Relaxed structures: I41md NbAs(001) on Im-3m Fe(110)

3 cells of NbAs(001) on 6 of Fe(110), with [1-10] along [1-1-1]; the film is strained by +1.2% and −4.5% in the plane and +2.1% along its normal. The learned potential PET-MAD placed the film on the substrate, for up to three pairs of terminations. DFT then relaxed up to 6 Å on each side of the interface, with the rest of the substrate held and the rest of the film rigid, and the same atoms of each slab alone.

The strained slab of I41md NbAs(001) alone (12 As and 12 Nb atoms), relaxed in r2SCAN+rVV10:
24
Lattice="4.9449 0 0 -2.4725 6.9932 0 0 0 23.04" pbc="T T F"
Nb 3.625 1.17 6.561
Nb 1.152 3.501 6.561
Nb -1.32 5.832 6.561
As 1.152 1.17 7.451
As 3.625 3.501 7.451
As 1.152 5.832 7.451
Nb 2.389 0.004 9.436
Nb -0.084 2.336 9.436
Nb 2.389 4.667 9.436
As 4.861 0.005 10.447
As 2.389 2.336 10.447
As -0.084 4.667 10.447
Nb 1.152 1.17 12.408
Nb 3.625 3.501 12.408
Nb 1.152 5.832 12.408
As 3.625 1.169 13.421
As 1.152 3.5 13.421
As -1.32 5.831 13.421
Nb 4.861 0.004 15.412
Nb 2.389 2.335 15.412
Nb -0.083 4.667 15.412
As 2.387 0.004 16.395
As -0.085 2.335 16.395
As 2.387 4.666 16.395
